Relaxed structures from a DFT study of Al(C2H5)2Cl adsorbed on Al/Rh-terminated RhAl(110)

They can include metastable forms and reference structures, such as a clean host or a free molecule. Learned potentials proposed many of the starting structures, and made any amorphous part.

A slab (Al33C4ClH10Rh32), relaxed in rev-vdW-DF2 with the first 32 atoms held:
80
Lattice="10.3569 0 0 -3.4523 9.7646 0 0 0 25" pbc="T T F"
Rh 0.863 1.221 6
Al 3.452 1.221 6
Rh 6.042 1.221 6
Al 8.631 1.221 6
Al 0 3.662 6
Rh 2.589 3.662 6
Al 5.178 3.662 6
Rh 7.768 3.662 6
Rh -0.863 6.103 6
Al 1.726 6.103 6
Rh 4.315 6.103 6
Al 6.905 6.103 6
Al -1.726 8.544 6
Rh 0.863 8.544 6
Al 3.452 8.544 6
Rh 6.042 8.544 6
Al 0 0 8.114
Rh 2.589 0 8.114
Al 5.178 0 8.114
Rh 7.768 0 8.114
Rh -0.863 2.441 8.114
Al 1.726 2.441 8.114
Rh 4.315 2.441 8.114
Al 6.905 2.441 8.114
Al -1.726 4.882 8.114
Rh 0.863 4.882 8.114
Al 3.452 4.882 8.114
Rh 6.042 4.882 8.114
Rh -2.589 7.324 8.114
Al 0 7.324 8.114
Rh 2.589 7.324 8.114
Al 5.179 7.324 8.114
Rh 0.847 1.227 10.182
Al 3.448 1.216 10.241
Rh 6.04 1.217 10.182
Al 8.623 1.213 10.24
Rh 2.567 3.674 10.2
Al 5.176 3.656 10.241
Rh 7.759 3.666 10.19
Rh -0.837 6.087 10.204
Rh 4.321 6.101 10.189
Al 6.907 6.109 10.247
Rh 0.87 8.542 10.184
Rh 6.04 8.547 10.184
Al -1.724 8.551 10.24
Al 0.001 3.666 10.272
Al 1.729 6.107 10.264
Al 3.457 8.55 10.251
Rh 4.302 2.438 12.237
Rh -2.579 7.341 12.24
Rh -0.865 9.763 12.249
Rh 7.781 0.014 12.265
Rh 9.483 2.466 12.299
Rh 6.026 4.887 12.269
Rh 2.605 7.338 12.253
Al 5.177 0.011 12.448
Al 1.719 2.397 12.411
Al 6.905 2.418 12.407
Rh 0.856 4.904 12.358
Al 3.46 4.875 12.376
Al 8.606 4.899 12.392
Al -0.003 7.359 12.419
Al 5.197 7.355 12.425
Al 0.004 0.021 12.475
H 6.373 4.586 14.359
Al -0.744 3.359 14.714
Cl 1.16 4.709 14.843
H -1.854 5.761 15.08
H 8.43 0.41 15.182
C 6.796 4.464 15.401
C 8.295 4.731 15.423
H 0.479 1.253 15.582
H 6.528 3.44 15.707
C -0.408 1.812 15.928
H 6.217 5.17 16.019
C 8.759 0.87 16.133
H 8.646 4.712 16.476
H 7.885 1.397 16.551
H 8.997 0.043 16.823
H -0.121 2.276 16.892

A slab (Al33C4ClH10Rh32), relaxed in rev-vdW-DF2 with the first 32 atoms held:
80
Lattice="10.3569 0 0 -3.4523 9.7646 0 0 0 25" pbc="T T F"
Rh 0.863 1.221 6
Al 3.452 1.221 6
Rh 6.042 1.221 6
Al 8.631 1.221 6
Al 0 3.662 6
Rh 2.589 3.662 6
Al 5.178 3.662 6
Rh 7.768 3.662 6
Rh -0.863 6.103 6
Al 1.726 6.103 6
Rh 4.315 6.103 6
Al 6.905 6.103 6
Al -1.726 8.544 6
Rh 0.863 8.544 6
Al 3.452 8.544 6
Rh 6.042 8.544 6
Al 0 0 8.114
Rh 2.589 0 8.114
Al 5.178 0 8.114
Rh 7.768 0 8.114
Rh -0.863 2.441 8.114
Al 1.726 2.441 8.114
Rh 4.315 2.441 8.114
Al 6.905 2.441 8.114
Al -1.726 4.882 8.114
Rh 0.863 4.882 8.114
Al 3.452 4.882 8.114
Rh 6.042 4.882 8.114
Rh -2.589 7.324 8.114
Al 0 7.324 8.114
Rh 2.589 7.324 8.114
Al 5.179 7.324 8.114
Rh 0.866 1.217 10.18
Al 3.447 1.212 10.232
Rh 6.043 1.228 10.199
Al 8.633 1.223 10.236
Al 0.005 3.668 10.234
Rh 2.592 3.657 10.177
Rh 7.726 3.679 10.232
Rh -0.872 6.107 10.181
Al 1.722 6.103 10.24
Rh 4.347 6.08 10.205
Al -1.719 8.549 10.25
Rh 0.859 8.545 10.183
Al 3.446 8.543 10.232
Rh 6.052 8.537 10.177
Al 5.181 3.668 10.283
Al 6.906 6.1 10.276
Rh -0.83 2.451 12.221
Rh 0.857 4.891 12.247
Rh 2.584 7.327 12.236
Rh 4.333 9.737 12.223
Rh 2.603 0.024 12.259
Rh 4.326 2.459 12.279
Rh -2.577 7.336 12.255
Al 0.024 0.012 12.408
Al 5.17 0.007 12.445
Al -1.702 4.882 12.388
Al 3.402 4.89 12.386
Al 5.162 7.334 12.375
Al 6.954 2.396 12.493
Al 1.75 2.459 12.473
Rh 6.029 4.914 12.517
Al 0.012 7.337 12.451
Al 5.167 3.394 14.442
C 6.201 5.426 14.741
H 7.165 5.952 14.658
Cl 7.055 2.102 14.959
H 5.211 7.367 14.953
H 4.134 6.015 15.303
C 5.176 6.357 15.398
H 3.02 1.373 15.517
H 6.489 4.628 15.463
H 3.098 3.9 15.861
C 3.992 3.273 16.031
C 3.569 1.833 16.355
H 5.391 6.477 16.474
H 4.439 1.19 16.559
H 4.523 3.718 16.892
H 2.913 1.791 17.24

A slab (Al33C4ClH10Rh32), relaxed in rev-vdW-DF2 with the first 32 atoms held:
80
Lattice="10.3569 0 0 -3.4523 9.7646 0 0 0 25" pbc="T T F"
Rh 0.863 1.221 6
Al 3.452 1.221 6
Rh 6.042 1.221 6
Al 8.631 1.221 6
Al 0 3.662 6
Rh 2.589 3.662 6
Al 5.178 3.662 6
Rh 7.768 3.662 6
Rh -0.863 6.103 6
Al 1.726 6.103 6
Rh 4.315 6.103 6
Al 6.905 6.103 6
Al -1.726 8.544 6
Rh 0.863 8.544 6
Al 3.452 8.544 6
Rh 6.042 8.544 6
Al 0 0 8.114
Rh 2.589 0 8.114
Al 5.178 0 8.114
Rh 7.768 0 8.114
Rh -0.863 2.441 8.114
Al 1.726 2.441 8.114
Rh 4.315 2.441 8.114
Al 6.905 2.441 8.114
Al -1.726 4.882 8.114
Rh 0.863 4.882 8.114
Al 3.452 4.882 8.114
Rh 6.042 4.882 8.114
Rh -2.589 7.324 8.114
Al 0 7.324 8.114
Rh 2.589 7.324 8.114
Al 5.179 7.324 8.114
Rh 0.854 1.228 10.19
Al 3.454 1.238 10.245
Rh 6.045 1.216 10.175
Al 8.627 1.22 10.243
Al -0.002 3.658 10.244
Rh 2.577 3.67 10.185
Al 5.169 3.66 10.243
Rh 7.767 3.656 10.186
Rh -0.868 6.113 10.193
Rh 4.312 6.108 10.198
Al -1.722 8.545 10.243
Rh 0.865 8.54 10.204
Al 3.451 8.541 10.246
Rh 6.054 8.531 10.195
Al 1.735 6.104 10.254
Al 6.905 6.105 10.267
Rh 2.577 0.042 12.227
Rh 4.31 9.762 12.242
Rh -0.864 2.443 12.273
Rh 4.323 2.454 12.256
Rh 0.837 4.885 12.298
Rh 6.03 4.862 12.255
Al 8.617 4.88 12.344
Rh 2.589 7.324 12.287
Rh -2.614 7.395 12.301
Al 5.173 0.035 12.396
Al 10.334 0.034 12.376
Al 6.883 2.431 12.423
Al 0.024 7.302 12.417
Al 5.18 7.307 12.413
Al 1.751 2.489 12.471
Al 3.422 4.853 12.47
H 2.689 7.322 14.419
H 9.368 2.356 14.455
Cl -1.196 7.448 14.523
Al 0.306 5.261 14.74
H 8.247 4.497 15.307
C 9.39 2.673 15.535
C 2.365 7.342 15.504
H 1.667 8.188 15.595
C -1.109 4.186 15.661
H -0.01 2.296 15.932
C 1.729 6.023 15.912
H 8.574 2.108 16.017
H 2.505 5.237 16
H 3.284 7.593 16.06
H -1.069 4.48 16.727
H 1.284 6.122 16.919

A slab (Al33C4ClH10Rh32), relaxed in rev-vdW-DF2 with the first 32 atoms held:
80
Lattice="10.3569 0 0 -3.4523 9.7646 0 0 0 25" pbc="T T F"
Rh 0.863 1.221 6
Al 3.452 1.221 6
Rh 6.042 1.221 6
Al 8.631 1.221 6
Al 0 3.662 6
Rh 2.589 3.662 6
Al 5.178 3.662 6
Rh 7.768 3.662 6
Rh -0.863 6.103 6
Al 1.726 6.103 6
Rh 4.315 6.103 6
Al 6.905 6.103 6
Al -1.726 8.544 6
Rh 0.863 8.544 6
Al 3.452 8.544 6
Rh 6.042 8.544 6
Al 0 0 8.114
Rh 2.589 0 8.114
Al 5.178 0 8.114
Rh 7.768 0 8.114
Rh -0.863 2.441 8.114
Al 1.726 2.441 8.114
Rh 4.315 2.441 8.114
Al 6.905 2.441 8.114
Al -1.726 4.882 8.114
Rh 0.863 4.882 8.114
Al 3.452 4.882 8.114
Rh 6.042 4.882 8.114
Rh -2.589 7.324 8.114
Al 0 7.324 8.114
Rh 2.589 7.324 8.114
Al 5.179 7.324 8.114
Rh 0.867 1.219 10.182
Al 3.445 1.216 10.248
Rh 6.031 1.227 10.176
Al 8.637 1.222 10.232
Al 0.004 3.661 10.239
Rh 2.598 3.658 10.181
Rh 7.736 3.685 10.205
Rh -0.866 6.108 10.178
Al 1.721 6.096 10.234
Rh 4.358 6.086 10.232
Rh 0.861 8.547 10.179
Al 3.451 8.542 10.235
Rh 6.04 8.536 10.199
Al -1.721 8.552 10.232
Al 5.177 3.665 10.276
Al 6.903 6.097 10.285
Rh 7.751 0.027 12.222
Rh -0.858 2.438 12.235
Rh 0.869 4.873 12.247
Rh 2.556 7.314 12.221
Rh 4.303 2.429 12.254
Rh 7.757 7.306 12.282
Rh -0.876 9.742 12.257
Al 1.714 2.428 12.45
Al 6.92 2.43 12.373
Al -1.677 4.874 12.387
Al 3.428 4.881 12.388
Al -3.444 9.759 12.445
Al 1.702 9.753 12.407
Rh 6.054 4.849 12.519
Al -0.023 7.308 12.476
Al 5.129 7.368 12.495
Al 6.913 6.363 14.444
H 4.909 3.83 14.671
C 5.887 4.329 14.744
H 6.865 2.375 14.897
Cl 5.023 7.647 14.961
H 7.94 3.71 15.314
C 6.896 3.368 15.379
H 5.629 5.124 15.485
H -1.39 5.832 15.879
H -1.834 7.529 15.928
C -2.252 6.509 16.016
H 6.662 3.204 16.445
C 7.466 6.317 17.397
H 7.092 5.292 17.54
H 6.616 7 17.547
H -2.171 6.511 18.209

A slab (Al33C4ClH10Rh32), relaxed in rev-vdW-DF2 with the first 32 atoms held:
80
Lattice="10.3569 0 0 -3.4523 9.7646 0 0 0 25" pbc="T T F"
Rh 0.863 1.221 6
Al 3.452 1.221 6
Rh 6.042 1.221 6
Al 8.631 1.221 6
Al 0 3.662 6
Rh 2.589 3.662 6
Al 5.178 3.662 6
Rh 7.768 3.662 6
Rh -0.863 6.103 6
Al 1.726 6.103 6
Rh 4.315 6.103 6
Al 6.905 6.103 6
Al -1.726 8.544 6
Rh 0.863 8.544 6
Al 3.452 8.544 6
Rh 6.042 8.544 6
Al 0 0 8.114
Rh 2.589 0 8.114
Al 5.178 0 8.114
Rh 7.768 0 8.114
Rh -0.863 2.441 8.114
Al 1.726 2.441 8.114
Rh 4.315 2.441 8.114
Al 6.905 2.441 8.114
Al -1.726 4.882 8.114
Rh 0.863 4.882 8.114
Al 3.452 4.882 8.114
Rh 6.042 4.882 8.114
Rh -2.589 7.324 8.114
Al 0 7.324 8.114
Rh 2.589 7.324 8.114
Al 5.179 7.324 8.114
Rh 0.821 1.238 10.232
Al 3.458 1.227 10.234
Rh 6.045 1.215 10.178
Rh 7.8 3.638 10.205
Rh 2.581 3.665 10.181
Al 5.175 3.662 10.24
Rh -0.853 6.096 10.176
Al 1.734 6.108 10.248
Rh 4.311 6.104 10.182
Al 6.899 6.102 10.232
Al -1.724 8.546 10.235
Rh 0.866 8.541 10.18
Al 3.447 8.536 10.232
Rh 6.043 8.552 10.2
Al 8.633 1.226 10.285
Al 0.002 3.658 10.276
Rh 2.622 0.009 12.221
Rh 4.309 2.45 12.247
Rh 6.037 4.886 12.235
Rh -2.572 7.296 12.223
Rh 7.779 0.018 12.282
Rh 0.876 4.895 12.253
Rh 2.603 7.346 12.257
Al 1.751 2.442 12.387
Al 6.855 2.45 12.388
Al 3.465 4.895 12.45
Al 8.616 4.893 12.373
Al 0.024 7.335 12.407
Al 5.17 7.329 12.445
Al 5.202 0.016 12.477
Rh -0.875 2.474 12.519
Al -3.402 9.719 12.495
Al 8.622 0.961 14.444
C -0.702 2.993 14.743
H 0.277 3.491 14.667
H -1.674 4.949 14.901
Cl -3.3 9.437 14.962
H 7.605 3.616 15.318
C 8.651 3.955 15.382
H -0.443 2.197 15.482
H 6.579 1.508 15.885
H 3.554 9.571 15.931
C 7.435 0.822 16.019
H 8.887 4.116 16.448
C 8.079 1.007 17.398
H 8.919 0.312 17.547
H 8.469 2.027 17.538
H 7.358 0.826 18.212
